Relaxed structures: Sb(0001) on Ta-ended Ta2N(0001) (ε-Fe2N structure)

The metal film is strained to fit the substrate, and the learned potential PET-MAD placed it. DFT then relaxed the substrate's upper half and the film's two nearest planes, with the rest of the film rigid.

The strained film alone (54 Sb atoms), relaxed in r2SCAN+rVV10:
54
Lattice="-5.2789 9.1434 0 -10.5579 -9.1434 0 0 0 31.2554" pbc="T T F"
Sb -12.693 0.521 15.992
Sb -5.009 4.475 16.115
Sb -7.693 5.442 16.069
Sb -10.619 2.622 16.196
Sb -8.409 -4.48 16.31
Sb -12.211 -3.812 16.368
Sb -9.101 -1.315 16.536
Sb -5.3 -2.171 16.656
Sb -11.819 -6.601 17.305
Sb -15.167 0.114 17.349
Sb -3.708 1.294 17.358
Sb -3.807 6.4 17.923
Sb -2.812 -1.522 17.987
Sb -6.902 3.492 17.99
Sb -6.2 -4.526 18.061
Sb -10.797 0.541 18.105
Sb -6.96 -0.522 18.212
Sb -10.136 -3.392 18.259
Sb -11.421 -5.671 20.337
Sb -7.902 -2.623 20.337
Sb -12.007 -1.607 20.337
Sb -4.382 0.424 20.337
Sb -8.488 1.441 20.337
Sb -12.594 2.456 20.337
Sb -4.969 4.488 20.337
Sb -9.075 5.504 20.337
Sb -5.555 8.552 20.337
Sb -8.879 -4.994 21.847
Sb -12.985 -3.978 21.847
Sb -5.36 -1.946 21.847
Sb -9.466 -0.93 21.847
Sb -13.572 0.086 21.847
Sb -1.841 1.102 21.847
Sb -5.946 2.118 21.847
Sb -10.052 3.134 21.847
Sb -6.533 6.182 21.847
Sb -9.857 -7.364 24.118
Sb -6.337 -4.316 24.118
Sb -10.443 -3.3 24.118
Sb -2.818 -1.269 24.118
Sb -6.924 -0.253 24.118
Sb -11.03 0.763 24.118
Sb -3.405 2.795 24.118
Sb -7.511 3.811 24.118
Sb -3.991 6.859 24.118
Sb -11.421 -5.671 25.628
Sb -7.902 -2.623 25.628
Sb -12.007 -1.607 25.628
Sb -4.382 0.424 25.628
Sb -8.488 1.441 25.628
Sb -12.594 2.456 25.628
Sb -4.969 4.488 25.628
Sb -9.075 5.504 25.628
Sb -5.555 8.552 25.628

The substrate's slab alone (36 N and 72 Ta atoms), relaxed in r2SCAN+rVV10:
108
Lattice="-5.2789 9.1434 0 -10.5579 -9.1434 0 0 0 31.2554" pbc="T T F"
N -10.557 -6.096 5.5
N -10.558 -3.048 5.5
N -5.279 -3.048 5.5
N -13.197 -1.524 5.5
N -7.918 -1.524 5.5
N -2.639 -1.524 5.5
N -13.197 1.523 5.5
N -7.918 1.524 5.5
N -2.639 1.524 5.5
N -10.557 3.048 5.5
N -5.278 3.048 5.5
N -5.279 6.095 5.5
Ta -9.655 -7.579 6.427
Ta -9.724 -4.572 6.427
Ta -12.294 -3.008 6.427
Ta -7.015 -3.008 6.427
Ta -9.654 -1.565 6.427
Ta -4.375 -1.565 6.427
Ta -12.363 0 6.427
Ta -7.084 0 6.427
Ta -1.805 0 6.427
Ta -9.655 1.564 6.427
Ta -4.376 1.564 6.427
Ta -12.294 3.007 6.427
Ta -7.015 3.007 6.427
Ta -1.736 3.007 6.427
Ta -9.724 4.572 6.427
Ta -4.445 4.572 6.427
Ta -7.015 6.136 6.427
Ta -4.375 7.578 6.427
N -7.918 -4.572 7.675
N -10.558 0 7.675
N -5.279 0 7.675
N 0 0 7.675
N -7.918 4.571 7.675
N -2.639 4.571 7.675
Ta -8.798 -6.095 8.859
Ta -11.438 -4.572 8.859
Ta -6.16 -4.572 8.859
Ta -8.798 -3.048 8.859
Ta -3.519 -3.048 8.859
Ta -11.437 -1.523 8.859
Ta -6.158 -1.523 8.859
Ta -14.078 0 8.859
Ta -8.799 0 8.859
Ta -3.52 0 8.859
Ta -11.437 1.523 8.859
Ta -6.158 1.523 8.859
Ta -0.879 1.523 8.859
Ta -8.798 3.049 8.859
Ta -3.519 3.049 8.859
Ta -6.16 4.572 8.859
Ta -3.519 6.095 8.859
Ta -6.158 7.62 8.859
N -10.558 -6.096 10.122
N -10.558 -3.047 10.122
N -5.279 -3.047 10.122
N -13.197 -1.524 10.122
N -7.918 -1.524 10.122
N -2.639 -1.524 10.122
N -13.197 1.525 10.122
N -7.918 1.524 10.122
N -2.639 1.524 10.122
N -10.558 3.047 10.122
N -5.279 3.048 10.122
N -5.279 6.096 10.122
Ta -9.683 -7.63 11.361
Ta -7.044 -6.085 11.361
Ta -9.666 -4.572 11.358
Ta -12.323 -3.058 11.361
Ta -7.044 -3.058 11.361
Ta -9.684 -1.513 11.361
Ta -4.405 -1.513 11.361
Ta -12.306 0 11.358
Ta -7.027 0 11.358
Ta -1.748 0 11.358
Ta -9.683 1.513 11.361
Ta -4.404 1.513 11.361
Ta -7.044 3.059 11.361
Ta -1.766 3.059 11.361
Ta -9.666 4.571 11.358
Ta -4.388 4.571 11.358
Ta -7.044 6.085 11.361
Ta -4.405 7.631 11.361
N -7.922 -4.57 12.604
N -10.561 0.001 12.604
N -5.282 0.001 12.604
N -0.003 0.001 12.604
N -7.922 4.573 12.604
N -2.643 4.573 12.604
Ta -8.847 -6.164 13.725
Ta -11.362 -4.57 13.73
Ta -6.083 -4.57 13.73
Ta -8.848 -2.971 13.72
Ta -3.569 -2.971 13.72
Ta -11.487 -1.592 13.725
Ta -6.208 -1.592 13.725
Ta -14.002 0.002 13.73
Ta -8.723 0.002 13.73
Ta -3.444 0.002 13.73
Ta -11.488 1.601 13.72
Ta -6.209 1.6 13.72
Ta -0.93 1.6 13.72
Ta -8.847 2.98 13.725
Ta -3.568 2.98 13.725
Ta -6.083 4.573 13.73
Ta -3.569 6.172 13.72
Ta -6.208 7.551 13.725

The strained film alone (54 Sb atoms), relaxed in r2SCAN+rVV10:
54
Lattice="-5.2789 9.1434 0 -10.5579 -9.1434 0 0 0 31.2554" pbc="T T F"
Sb -8.038 -4.479 15.787
Sb -12.144 -3.463 15.787
Sb -4.518 -1.432 15.787
Sb -8.624 -0.416 15.787
Sb -12.73 0.6 15.787
Sb -0.999 1.616 15.787
Sb -5.105 2.632 15.787
Sb -9.211 3.648 15.787
Sb -5.692 6.696 15.787
Sb -9.097 -6.768 17.29
Sb -5.578 -3.72 17.29
Sb -9.683 -2.704 17.29
Sb -13.789 -1.688 17.29
Sb -2.058 -0.672 17.29
Sb -6.164 0.344 17.29
Sb -10.27 1.36 17.29
Sb -2.645 3.391 17.29
Sb -6.751 4.408 17.29
Sb -10.927 -4.93 19.776
Sb -7.408 -1.882 19.776
Sb -11.514 -0.866 19.776
Sb -15.62 0.15 19.776
Sb -3.889 1.166 19.776
Sb -7.995 2.182 19.776
Sb -12.1 3.197 19.776
Sb -4.475 5.229 19.776
Sb -8.581 6.245 19.776
Sb -8.386 -4.253 21.286
Sb -12.491 -3.237 21.286
Sb -4.866 -1.205 21.286
Sb -8.972 -0.189 21.286
Sb -13.078 0.827 21.286
Sb -1.347 1.843 21.286
Sb -5.453 2.859 21.286
Sb -9.559 3.875 21.286
Sb -6.039 6.923 21.286
Sb -9.363 -6.623 23.557
Sb -5.844 -3.575 23.557
Sb -9.95 -2.559 23.557
Sb -14.056 -1.544 23.557
Sb -2.325 -0.528 23.557
Sb -6.43 0.488 23.557
Sb -10.536 1.504 23.557
Sb -2.911 3.536 23.557
Sb -7.017 4.552 23.557
Sb -10.927 -4.93 25.067
Sb -7.408 -1.882 25.067
Sb -11.514 -0.866 25.067
Sb -15.62 0.15 25.067
Sb -3.889 1.166 25.067
Sb -7.995 2.182 25.067
Sb -12.1 3.197 25.067
Sb -4.475 5.229 25.067
Sb -8.581 6.245 25.067
